Relaxed structures: amorphous SiO2/HfO2 with an oxide layer of 75% Dy and 25% P

Each slab has the added oxide between SiO2 below and HfO2 above. Learned potentials melted, quenched and relaxed it. DFT then relaxed only its middle, for up to 12 steps.

A slab (Dy6Hf24O110P2Si24), relaxed in r2SCAN:
166
Lattice="10.5 0 0 0 10.5 0 0 0 30" pbc="T T F"
O 4.05 3.231 5.454
O 6.595 4.036 5.527
O 1.349 4.02 5.707
O 7.47 6.649 5.717
O 6.12 1.372 5.864
O 3.249 5.728 5.937
O 5.039 7.69 5.872
Si 5.555 2.891 6.039
O 9.084 4.483 6.126
O 6.96 9.418 6.074
Si 2.902 4.169 6.187
Si 7.578 5.099 6.291
Si 6.583 7.89 6.354
O 8.576 0.774 6.546
Si 0.034 3.964 6.691
Si 3.808 7.034 6.701
Si 7.029 0.372 6.8
O 2.605 8.134 6.811
O 0.534 10.145 7.043
O 0.008 2.388 7.079
Si 9.966 0.881 7.356
O 5.448 2.96 7.646
Si 1.488 8.949 7.697
O 2.979 3.756 7.778
O 6.995 5.216 7.827
O 0.316 5.029 7.883
O 6.71 7.757 7.978
O 4.504 6.445 8.075
O 0.514 7.755 8.253
O 6.599 0.377 8.425
Si 6.077 6.374 8.545
Si 4.164 3.02 8.602
O 2.411 9.719 8.783
O 9.461 0.794 8.885
Si 0.559 6.25 8.894
O 3.743 1.508 9.011
O 1.28 1.682 9.428
Si 2.495 0.635 9.588
O 1.957 6.064 9.712
O 9.792 3.267 9.93
O 9.742 5.905 9.877
Si 6.458 0.085 10.021
Si 10.257 1.726 9.97
O 4.835 3.774 9.983
O 6.189 6.432 10.137
O 6.036 9.045 10.223
O 7.489 4.199 10.508
Si 9.096 4.564 10.589
O 7.715 0.579 10.877
O 5.183 0.768 10.854
Si 6.666 7.774 10.946
O 8.252 7.936 10.943
O 2.368 0.129 11.119
Si 6.003 3.985 11.132
O 0.236 8.773 11.12
Si 2.401 6.527 11.219
O 2.703 8.104 11.192
O 10.14 1.113 11.443
Si 1.699 9.256 11.71
O 3.773 5.962 11.848
Si 9.409 8.415 11.976
O 6.041 2.638 12.115
Si 8.727 0.714 12.183
O 9.409 4.727 12.171
O 1.2 6.076 12.163
P 5.214 1.301 12.326
O 6.066 7.522 12.43
O 5.902 4.954 12.474
O 3.844 1.642 12.847
O 8.887 9.706 12.774
Si 5.003 6.294 12.858
Si 10.359 5.781 13.002
O 9.529 7.213 13.064
O 5.998 0.43 13.256
O 8.401 1.773 13.278
O 1.598 9.396 13.278
Dy 2.514 0.473 14.265
Dy 7.367 3.325 14.283
O 0.226 5.239 14.422
O 4.832 6.653 14.392
O 0.848 1.715 14.919
O 7.952 5.239 14.912
Dy 7.28 7.239 14.894
O 4.09 9.878 15.161
O 9.273 3.128 15.545
O 7.716 9.306 15.525
Dy 6.128 0.264 15.563
P 10.237 1.969 15.923
O 6.348 2.424 15.983
Hf 9.705 5.252 16.127
O 9.176 7.194 16.142
O 9.418 0.728 16.207
Dy 4.306 8.055 16.361
O 6.175 6.905 16.747
O 0.853 9.211 16.716
Hf 9.307 9.151 16.806
O 0.918 5.723 16.982
O 0.405 2.586 17.191
O 5.464 9.656 17.334
O 8.414 4.716 18.044
Dy 6.701 2.962 18.117
O 3.09 7.925 18.245
O 8.084 8.312 18.254
O 7.5 0.898 18.452
O 2.872 4.338 18.479
Hf 7.122 6.429 18.503
O 2.327 1.01 18.62
Hf 1.326 9.512 18.598
Hf 1.646 6.237 18.679
O 10.039 10.319 18.775
Hf 1.401 2.904 18.88
O 5.742 4.901 18.928
Hf 6.658 9.567 18.954
O 0.625 7.782 19.241
O 4.968 2.424 19.395
O 5.803 7.632 19.475
O 0.529 4.81 19.57
Hf 8.908 0.971 19.982
O 10.332 2.458 19.996
Hf 4.155 4.311 19.968
Hf 3.747 0.982 20.066
Hf 9.146 4.399 20.076
Hf 4.001 8.108 20.104
O 5.031 9.956 20.11
O 7.835 2.815 20.356
O 7.98 5.996 20.398
O 3.118 6.206 20.391
O 2.563 9.647 20.463
O 2.693 2.764 20.573
O 7.831 9.897 20.593
O 3.881 0.973 22.175
O 9.129 0.973 22.168
O 3.878 4.469 22.175
O 9.127 4.47 22.17
O 3.876 7.967 22.169
O 9.125 7.969 22.164
O 1.351 0.972 22.369
O 6.598 0.968 22.365
O 1.348 4.47 22.369
O 6.597 4.467 22.368
O 1.344 7.97 22.358
O 6.596 7.969 22.358
Hf 7.712 6.219 22.647
Hf 7.712 9.719 22.645
Hf 2.465 2.722 22.66
Hf 7.713 2.719 22.652
Hf 2.462 6.221 22.653
Hf 2.462 9.719 22.651
Hf 5.126 0.966 23.76
Hf 10.375 0.969 23.756
Hf 5.125 4.468 23.761
Hf 10.373 4.47 23.758
Hf 5.125 7.967 23.753
Hf 10.373 7.969 23.75
O 3.827 2.722 24.139
O 9.076 2.722 24.13
O 3.826 6.222 24.131
O 9.075 6.225 24.126
O 3.828 9.718 24.125
O 9.077 9.72 24.12
O 1.018 2.72 24.183
O 6.27 2.716 24.179
O 1.017 6.222 24.177
O 6.27 6.22 24.175
O 1.019 9.716 24.175
O 6.271 9.715 24.175

A slab (Dy6Hf24O110P2Si24), relaxed in r2SCAN:
166
Lattice="10.5 0 0 0 10.5 0 0 0 29" pbc="T T F"
O 5.556 5.339 5.019
O 2.915 6.08 5.046
O 4.749 7.971 5.14
O 3.831 10.454 5.059
O 6.627 9.704 5.162
O 1.243 9.675 5.293
Si 4.431 6.442 5.525
O 7.293 3.114 5.571
O 9.223 9.119 5.561
Si 5.069 9.499 5.598
O 1.045 4.351 5.68
O 0.517 7.113 5.678
Si 2.395 0.167 5.857
O 1.891 1.73 5.912
Si 1.555 5.878 5.935
O 9.864 2.401 5.983
Si 6.113 4.17 6.018
Si 0.204 8.68 6.07
Si 7.862 9.688 6.239
Si 0.844 2.901 6.416
Si 8.362 2.306 6.549
O 4.822 3.277 6.49
O 8.015 0.734 6.728
O 4.457 6.346 7.139
O 5.171 9.845 7.197
O 2.683 10.059 7.344
O 6.718 4.893 7.356
O 1.917 5.953 7.517
O 7.599 8.615 7.454
O 0.293 8.938 7.677
O 8.348 3.036 8.02
O 0.941 3.118 8.03
Si 4.509 2.993 8.069
Si 3.371 5.82 8.201
Si 4.021 10.445 8.179
O 3.85 1.557 8.268
Si 7.117 3.914 8.6
O 3.652 4.265 8.619
O 0.71 0.618 8.978
O 5.858 2.999 9.005
Si 7.639 9.002 9.071
Si 0.166 9.614 9.103
Si 0.762 2.194 9.383
O 9.092 9.553 9.496
O 3.515 6.63 9.608
O 3.814 9.808 9.613
O 7.294 7.54 9.696
O 7.71 4.838 9.783
O 6.659 10.132 9.757
O 9.966 2.487 10.245
O 0.965 8.72 10.176
O 2.08 2.4 10.347
Si 7.188 6.181 10.487
O 5.675 5.772 10.923
Si 4.323 6.691 11.011
Si 3.973 9.61 11.199
Si 6.592 0.201 11.336
O 4.76 8.197 11.347
O 1.589 4.712 11.495
O 7.053 1.755 11.597
O 4.983 0.26 11.737
Si 2.047 3.149 11.785
Si 1.118 8.794 11.793
O 8.06 6.402 11.865
O 2.572 9.55 12.001
Dy 9.345 2.009 12.169
O 3.561 6.129 12.304
O 7.413 9.703 12.267
O 1.197 7.26 12.389
O 10.365 9.506 12.465
O 3.471 3.109 12.595
O 8.697 4.062 12.633
Si 1.98 5.847 12.581
Dy 5.653 3.201 12.67
O 0.939 2.537 12.81
P 8.177 5.395 13.087
Dy 8.665 8.719 13.636
O 6.786 5.19 13.722
O 8.972 0.931 14.149
O 1.751 5.276 14.068
O 9.017 6.22 14.065
O 6.219 2.543 14.529
Dy 1.881 3.06 14.873
P 9.961 0.467 15.257
O 0.811 1.123 15.26
O 9.972 9.446 15.278
O 7.074 8.005 15.437
Dy 0.926 6.251 15.874
Hf 7.208 1.978 16.044
Dy 7.527 5.794 15.96
O 6.614 0.059 16.073
O 3.582 3.503 16.163
O 0.513 4.105 16.198
O 8.301 3.724 16.386
O 9.137 0.962 16.526
O 9.32 6.819 16.547
O 2.867 7.084 16.525
Si 6.819 9.077 16.606
O 6.023 2.362 17.683
O 5.797 5.66 17.678
O 5.593 8.643 17.674
Hf 4.456 3.752 17.814
Hf 9.846 3.817 17.823
O 8.009 9.088 17.789
Hf 4.115 7.115 17.947
O 0.448 2.004 18.113
O 0.509 5.813 18.086
O 0.089 9.127 18.248
Hf 9.508 0.459 18.513
Hf 9.476 7.348 18.454
O 8.492 5.294 18.642
O 3.412 5.323 18.695
O 8.53 2.376 18.777
O 3.397 2.79 19.113
O 2.653 0.177 19.264
O 2.759 7.631 19.343
Hf 1.758 1.935 19.61
Hf 6.742 1.932 19.6
Hf 6.784 5.714 19.589
Hf 6.653 9.091 19.56
Hf 1.685 5.704 19.655
Hf 1.552 9.175 19.654
O 7.978 0.179 19.762
O 7.955 7.478 19.782
O 0.628 3.913 19.969
O 5.928 3.859 19.999
O 5.463 7.313 20.021
O 5.544 0.306 20.069
O 0.307 7.285 20.143
O 0.237 0.371 20.169
O 1.504 2.09 21.74
O 6.754 2.09 21.738
O 1.505 5.591 21.742
O 6.755 5.592 21.74
O 1.508 9.085 21.745
O 6.756 9.088 21.741
O 4.227 2.099 21.934
O 9.477 2.089 21.932
O 4.226 5.601 21.936
O 9.478 5.593 21.936
O 4.227 9.096 21.935
O 9.479 9.09 21.935
Hf 0.093 0.341 22.223
Hf 5.342 0.346 22.221
Hf 0.092 3.842 22.223
Hf 5.342 3.849 22.222
Hf 0.096 7.342 22.227
Hf 5.345 7.347 22.224
Hf 2.757 2.097 23.324
Hf 8.005 2.09 23.322
Hf 2.757 5.597 23.328
Hf 8.007 5.591 23.325
Hf 2.76 9.095 23.329
Hf 8.008 9.09 23.325
O 1.461 0.347 23.697
O 3.903 0.348 23.746
O 6.71 0.345 23.696
O 9.152 0.34 23.747
O 1.461 3.847 23.698
O 3.903 3.848 23.748
O 6.711 3.845 23.696
O 9.152 3.839 23.746
O 1.466 7.341 23.703
O 6.715 7.342 23.698
O 3.909 7.349 23.755
O 9.157 7.342 23.753

A slab (Dy6Hf24O110P2Si24), relaxed in r2SCAN:
166
Lattice="10.5 0 0 0 10.5 0 0 0 29" pbc="T T F"
O 7.792 6.409 5.113
O 9.318 0.576 5.227
O 5.131 6.697 5.221
O 4.4 3.028 5.303
O 6.5 4.325 5.266
O 0.735 9.336 5.251
O 9.634 3.344 5.397
O 1.735 3.892 5.488
O 2.828 7.731 5.51
O 7.236 1.981 5.552
O 10.344 5.91 5.604
Si 6.416 5.857 5.688
Si 8.843 1.992 5.887
Si 5.953 2.95 5.868
O 9.013 8.357 5.867
Si 0.259 4.372 6.007
Si 9.833 9.723 5.963
Si 9.035 6.769 6.069
Si 2.049 9.017 6.108
Si 3.193 3.701 6.216
O 2.794 10.474 6.215
Si 3.943 6.858 6.324
O 3.531 5.275 6.697
O 3.059 2.506 7.339
O 6.294 5.914 7.317
O 9.304 1.963 7.456
O 5.747 2.725 7.457
Si 2.815 0.906 7.568
O 0.318 4.396 7.635
O 8.743 6.346 7.641
O 4.352 7.884 7.56
O 1.593 8.544 7.591
O 9.842 10.011 7.563
Si 10.226 0.905 8.29
O 1.346 0.961 8.259
Si 7.461 5.685 8.419
O 3.918 0.04 8.453
O 7.516 4.09 8.736
Si 4.23 8.971 8.844
Si 6.259 3.034 8.959
Si 1.129 4.601 9.023
O 1.659 6.139 8.998
Si 1.647 7.763 9.019
O 2.423 3.706 9.523
O 6.503 1.576 9.66
O 7.188 6.602 9.738
O 3.032 8.298 9.712
O 9.77 1.183 9.826
O 5.048 3.777 9.794
O 0.334 8.209 9.78
O 5.431 9.487 9.861
O 10.446 4.145 10.028
Si 3.677 3.119 10.389
Si 5.464 0.57 10.464
O 4.057 1.518 10.532
O 9.436 6.232 10.916
Si 8.062 7.077 11.039
O 8.638 8.619 11.105
Si 10.32 8.682 11.235
Si 10.374 1.082 11.333
Si 9.982 4.814 11.407
O 0.537 10.129 11.385
O 0.975 2.234 11.634
O 5.82 0.339 12.021
O 3.257 3.433 11.971
O 0.909 4.842 12.285
O 8.882 4.205 12.359
O 7.258 6.747 12.41
O 9.296 1.077 12.549
Si 1.692 3.389 12.519
O 0.279 7.855 12.488
O 6.262 3.396 12.796
Hf 7.28 4.862 13.411
Dy 5 1.916 13.514
Dy 6.316 9.07 13.471
O 4.553 7.769 13.649
O 3.026 5.807 14.016
Dy 0.89 6.648 14.033
Si 9.506 0.548 14.082
O 1.624 3.041 14.053
O 5.583 5.617 14.444
O 8.363 9.907 14.409
O 0.463 10.385 14.39
P 4.296 6.51 14.452
O 5.217 0.021 14.661
O 9.285 1.788 15.088
O 8.137 4.72 15.257
O 3.967 2.854 15.384
O 9.498 7.154 15.408
O 1.82 7.951 15.504
O 6.665 8.145 15.518
O 6.392 2.507 15.555
O 0.802 5.299 15.825
Hf 1.676 3.194 16.03
O 4.194 6.756 16.007
Hf 1.494 9.908 16.003
Hf 8.476 8.739 16.153
P 5.11 2.737 16.424
Hf 8.372 2.95 16.371
O 1.899 1.292 16.502
Dy 6.341 6.101 16.691
Dy 5.288 9.957 16.716
Hf 2.242 6.473 16.938
Hf 9.646 5.854 16.967
O 10.378 9.481 17.056
O 5.318 4.036 17.23
O 2.697 4.453 17.165
O 10.366 3.353 17.287
O 4.872 1.568 17.364
O 3.327 9.138 17.447
O 7.301 9.655 17.616
O 7.954 4.654 17.747
O 8.227 7.238 17.663
O 7.754 2.007 17.993
O 0.506 6.935 17.963
O 5.654 7.23 18.451
O 3.122 6.498 18.772
O 0.349 0.774 19.07
Dy 3.759 4.442 19.075
Hf 0.279 9.323 19.073
Hf 7.191 8.387 19.182
Hf 0.305 2.697 19.332
Hf 7.386 3.387 19.291
Hf 3.843 8.289 19.265
O 1.903 3.704 19.79
O 9.003 9.11 19.839
O 5.517 9.363 19.802
O 9.219 3.808 19.886
O 5.683 4.118 19.895
O 2.097 9.129 19.852
O 0.314 2.668 21.496
O 3.811 2.67 21.496
O 7.312 2.67 21.497
O 0.314 7.92 21.488
O 3.814 7.921 21.488
O 7.315 7.921 21.489
O 0.314 5.195 21.686
O 3.81 5.195 21.683
O 7.312 5.197 21.685
O 0.313 10.447 21.685
O 3.818 10.448 21.684
O 7.317 10.45 21.682
Hf 2.062 4.078 21.978
Hf 5.561 4.081 21.975
Hf 9.062 4.08 21.977
Hf 2.066 9.332 21.968
Hf 5.567 9.332 21.969
Hf 9.064 9.332 21.971
Hf 0.314 1.415 23.079
Hf 3.816 1.416 23.078
Hf 7.315 1.416 23.079
Hf 0.315 6.668 23.073
Hf 3.813 6.668 23.071
Hf 7.314 6.669 23.073
O 2.062 7.961 23.441
O 5.564 7.964 23.443
O 9.066 7.962 23.445
O 2.066 0.266 23.498
O 5.569 0.269 23.5
O 9.062 0.267 23.503
O 2.061 2.709 23.454
O 5.559 2.713 23.451
O 9.065 2.711 23.451
O 2.064 5.519 23.503
O 5.561 5.523 23.497
O 9.062 5.521 23.5

A slab (Dy6Hf24O110P2Si24), relaxed in r2SCAN:
166
Lattice="10.5 0 0 0 10.5 0 0 0 30" pbc="T T F"
O 3.676 7.601 5.455
O 3.082 10.198 5.589
O 2.661 4.949 5.746
O 5.307 5.463 5.67
O 2.122 2.226 5.752
O 0.123 4.007 5.947
O 5.762 9.239 5.962
Si 3.829 6.07 6.052
Si 4.127 9.036 6.134
O 0.396 0.261 6.18
O 7.866 4.524 6.204
O 7.292 7.121 6.196
Si 1.979 0.696 6.328
O 8.884 2.026 6.305
Si 1.704 3.715 6.309
O 8.358 9.813 6.259
Si 9.169 3.607 6.629
Si 6.698 5.622 6.551
Si 7.172 8.71 6.628
Si 9.377 0.523 6.757
O 3.804 6.419 7.635
O 4.008 9.13 7.751
O 2.336 0.606 7.923
O 1.901 3.538 7.911
O 6.119 5.39 8.103
O 9.402 3.874 8.214
O 7.287 8.563 8.262
O 9.405 0.626 8.384
O 8.967 6.445 8.498
Si 3.455 10.267 8.746
Si 4.685 5.792 8.826
Si 9.754 5.168 9.119
O 0.86 5.498 9.172
Si 8.414 7.812 9.173
O 4.608 0.813 9.269
Si 2.032 4.377 9.256
O 3.602 4.752 9.479
O 9.624 8.818 9.53
Si 9.494 10.41 9.825
O 2.664 9.582 9.952
O 5.207 6.58 10.134
O 1.619 3.414 10.461
O 7.671 7.403 10.566
O 8.137 0.145 10.696
O 0.19 0.476 10.746
O 9.395 4.891 10.668
Si 4.687 0.982 10.906
Si 6.437 6.579 11.219
O 6.06 1.639 11.357
O 3.572 2.002 11.449
O 8.355 2.643 11.427
O 6.945 5.012 11.498
Si 3.05 9.27 11.503
Si 7.569 1.268 11.702
Si 8.349 4.233 11.691
O 4.496 10.058 11.659
Si 2.366 2.972 11.807
O 3.068 7.737 11.769
Si 0.742 0.557 12.27
O 2.002 10.098 12.438
O 1.159 2.128 12.575
O 5.837 7.092 12.609
O 2.714 4.225 12.743
Dy 3.67 6.293 13.123
O 8.935 4.3 13.23
O 7.626 0.748 13.26
O 10.134 0.145 13.357
O 1.049 6.315 13.665
O 8.248 8.694 13.829
Si 8.705 10.18 13.931
Dy 0.79 4.146 14.12
O 2.727 7.831 14.691
Si 8.244 4.294 14.777
Dy 6.585 7.627 14.758
O 4.929 6.083 14.921
O 7.16 3.141 15.021
P 1.542 6.935 14.999
O 7.782 5.804 15.079
O 1.847 2.685 15.175
O 8.74 0.086 15.564
O 3.641 0.654 15.639
O 9.647 4.275 15.654
O 2.026 5.595 15.735
O 5.772 9.644 15.722
Dy 5.918 1.487 15.778
O 0.416 7.553 15.821
Si 2.883 2.014 16.117
O 4.202 2.976 16.533
Dy 4.117 5.392 16.627
Dy 9.318 6.359 16.662
O 7.561 7.633 16.879
Hf 4.213 9.572 16.88
P 8.957 0.594 16.985
O 10.172 1.493 17.069
O 3.726 7.551 17.191
O 7.666 1.449 17.266
O 2.239 1.727 17.591
O 4.977 0.728 18.037
O 8.982 9.977 18.044
O 5.736 5.954 18.324
O 2.26 4.024 18.529
O 9.08 3.97 18.54
O 2.617 9.589 18.496
Hf 0.491 2.697 18.581
Hf 7.037 7.487 18.748
O 5.39 8.775 18.663
O 5.683 3.307 18.823
Hf 3.782 2.416 18.87
O 9.068 6.721 18.862
Hf 7.605 2.568 19.058
Hf 3.294 7.734 19.106
O 1.608 6.758 19.39
O 9.458 1.659 19.616
O 1.545 1.767 19.928
Hf 5.488 10.276 20.029
O 7.121 0.959 20.125
Hf 5.589 4.988 20.127
Hf 8.991 10.281 20.146
Hf 2.185 5.09 20.223
Hf 8.982 5.238 20.165
Hf 2.123 10.433 20.24
O 3.949 1.044 20.345
O 3.974 6.224 20.298
O 7.168 6.241 20.445
O 0.316 4.193 20.539
O 7.388 8.981 20.452
O 3.838 3.729 20.625
O 0.305 9.474 20.597
O 7.453 3.793 20.673
O 3.768 9.025 20.72
O 2.09 5.01 22.319
O 5.593 5.012 22.321
O 9.082 5.011 22.323
O 2.088 10.258 22.315
O 5.588 10.261 22.309
O 9.079 10.26 22.311
O 2.093 2.481 22.508
O 5.589 2.484 22.513
O 9.088 2.484 22.511
O 2.091 7.731 22.511
O 5.594 7.73 22.514
O 9.09 7.73 22.511
Hf 0.341 3.597 22.8
Hf 3.841 3.597 22.802
Hf 7.339 3.601 22.805
Hf 0.34 8.845 22.796
Hf 3.843 8.845 22.794
Hf 7.341 8.847 22.795
Hf 2.09 1.008 23.898
Hf 5.589 1.006 23.898
Hf 9.087 1.01 23.897
Hf 2.092 6.26 23.902
Hf 5.593 6.259 23.907
Hf 9.09 6.261 23.907
O 0.341 2.154 24.32
O 3.838 2.153 24.327
O 7.339 2.155 24.327
O 0.342 4.963 24.274
O 3.841 4.963 24.276
O 7.338 4.964 24.285
O 0.341 7.406 24.325
O 3.842 7.405 24.325
O 7.343 7.408 24.329
O 0.333 10.213 24.267
O 3.843 10.211 24.268
O 7.336 10.213 24.269

A slab (Dy6Hf24O110P2Si24), relaxed in r2SCAN:
166
Lattice="10.5 0 0 0 10.5 0 0 0 30" pbc="T T F"
O 2.317 4.683 5.5
O 4.77 3.497 5.693
O 10.159 4.002 5.662
O 4.715 6.122 5.77
O 7.372 3.883 6.052
Si 3.841 4.795 6.092
O 1.594 2.268 6.273
Si 1.159 3.825 6.288
O 6.919 7.622 6.304
O 6.469 1.469 6.525
O 2.811 0.039 6.646
Si 6.066 3.047 6.576
Si 8.874 3.632 6.614
O 8.157 9.908 6.646
Si 5.41 7.195 6.78
O 4.389 8.449 6.848
O 8.982 2.022 6.907
O 9.612 7.793 7.06
Si 7.846 0.887 7.203
Si 8.081 8.376 7.188
Si 2.26 1.358 7.422
Si 3.17 9.232 7.539
O 3.602 4.779 7.691
O 1.856 8.238 7.706
O 1.033 4.197 7.875
O 8.996 4.578 7.936
O 5.712 3.369 8.148
O 3.384 2.216 8.235
Si 0.318 7.854 8.181
O 5.585 6.609 8.295
O 1.217 0.791 8.525
Si 4.162 3.597 8.633
O 7.567 8.204 8.747
O 7.768 0.681 8.788
Si 10.361 4.846 8.789
O 3.718 9.927 8.915
O 0.245 6.421 8.955
O 10.392 9.069 9.158
Si 6.601 7.135 9.479
Si 0.431 10.482 9.681
O 5.47 1.206 9.883
O 10.162 3.954 10.122
Si 4.152 0.315 10.218
Si 7.067 1.088 10.161
O 4.039 4.097 10.175
O 7.383 5.966 10.294
O 9.845 1.001 10.38
O 7.679 2.516 10.665
O 5.912 7.967 10.672
O 3.077 1.349 10.827
Si 9.052 3.243 11.117
O 1.082 10.162 11.123
O 7.187 10.328 11.185
O 4.55 9.867 11.5
Si 3.753 4.413 11.738
Si 6.06 9.236 11.664
Si 7.949 6.026 11.847
Si 0.046 0.783 11.932
O 8.673 4.566 12.018
O 3.168 5.875 12.118
O 8.914 7.236 12.188
O 9.908 2.46 12.266
O 2.6 3.404 12.294
Si 2.849 1.769 12.39
O 5.077 4.183 12.66
O 1.382 1.28 12.878
O 6.757 6.101 12.97
O 9.695 10.488 13.065
O 6.308 8.965 13.215
O 3.961 1.293 13.394
Dy 0.234 4.3 13.487
O 2.841 8.054 13.617
Si 3.011 6.486 13.663
Si 5.707 5.197 13.765
Dy 8.623 8.672 13.779
Dy 4.102 9.746 14.121
O 1.87 5.611 14.45
O 4.49 6.103 14.409
O 9.169 5.096 14.639
Dy 0.342 0.849 14.861
O 0.708 3.038 15.112
O 6.425 4.494 15.056
O 10.462 9.077 15.329
O 2.291 10.472 15.333
O 7.898 10.149 15.404
O 6.4 1.587 15.887
O 8.374 7.524 15.863
O 5.431 9.809 15.922
P 6.667 0.104 16.201
Hf 8.367 5.577 16.255
O 3.378 7.94 16.35
Dy 1.574 4.405 16.523
Hf 1.719 8.995 16.478
Hf 5.763 3.346 16.604
O 4.035 4.422 16.688
O 9.938 0.593 16.876
Hf 9.115 9.099 16.994
Hf 4.307 6.415 17.113
O 10.131 5.345 17.176
O 6.348 6.212 17.366
O 7.4 3.799 17.599
O 0.249 8.173 17.683
O 7.181 10.377 17.687
O 1.486 2.838 18.149
O 2.326 6.101 18.089
O 1.805 10.293 18.129
O 5.125 2.135 18.2
Hf 0.098 1.243 18.601
O 8.214 8.053 18.7
Dy 10.484 6.496 18.969
O 4.587 10.21 19.022
O 4.645 7.006 19.058
P 4.99 1.158 19.337
O 8.591 5.506 19.397
Hf 6.758 6.66 19.356
O 9.484 10.199 19.355
O 9.36 2.504 19.459
Hf 7.853 3.7 19.585
Hf 7.632 9.83 19.705
Hf 2.365 3.219 19.907
O 3.787 4.493 19.873
Hf 2.629 10.073 19.871
Hf 3.031 6.304 19.976
O 6.355 1.159 20.137
O 3.817 1.591 20.235
O 1.842 8.223 20.202
O 1.34 1.197 20.336
O 1.231 4.942 20.324
O 6.368 4.875 20.339
O 6.421 8.376 20.417
O 2.449 3.084 21.992
O 7.7 3.081 21.995
O 2.445 6.591 21.99
O 7.697 6.58 21.994
O 2.451 10.083 21.988
O 7.702 10.076 21.995
O 5.176 3.083 22.189
O 10.424 3.084 22.183
O 5.172 6.583 22.186
O 10.421 6.585 22.183
O 5.177 10.082 22.188
O 10.426 10.083 22.183
Hf 1.042 1.334 22.473
Hf 6.292 1.332 22.481
Hf 1.038 4.836 22.474
Hf 6.289 4.834 22.48
Hf 1.041 8.334 22.472
Hf 6.29 8.332 22.479
Hf 3.704 3.082 23.576
Hf 8.956 3.081 23.576
Hf 3.701 6.584 23.574
Hf 8.954 6.582 23.576
Hf 3.704 10.081 23.573
Hf 8.959 10.08 23.575
O 2.413 1.335 23.945
O 2.409 4.838 23.945
O 7.663 4.834 23.95
O 2.412 8.339 23.945
O 4.853 1.332 24.002
O 7.665 1.334 23.951
O 10.105 1.331 23.996
O 4.85 4.833 24.002
O 10.103 4.833 23.999
O 4.852 8.33 24.001
O 7.663 8.332 23.952
O 10.105 8.333 23.999
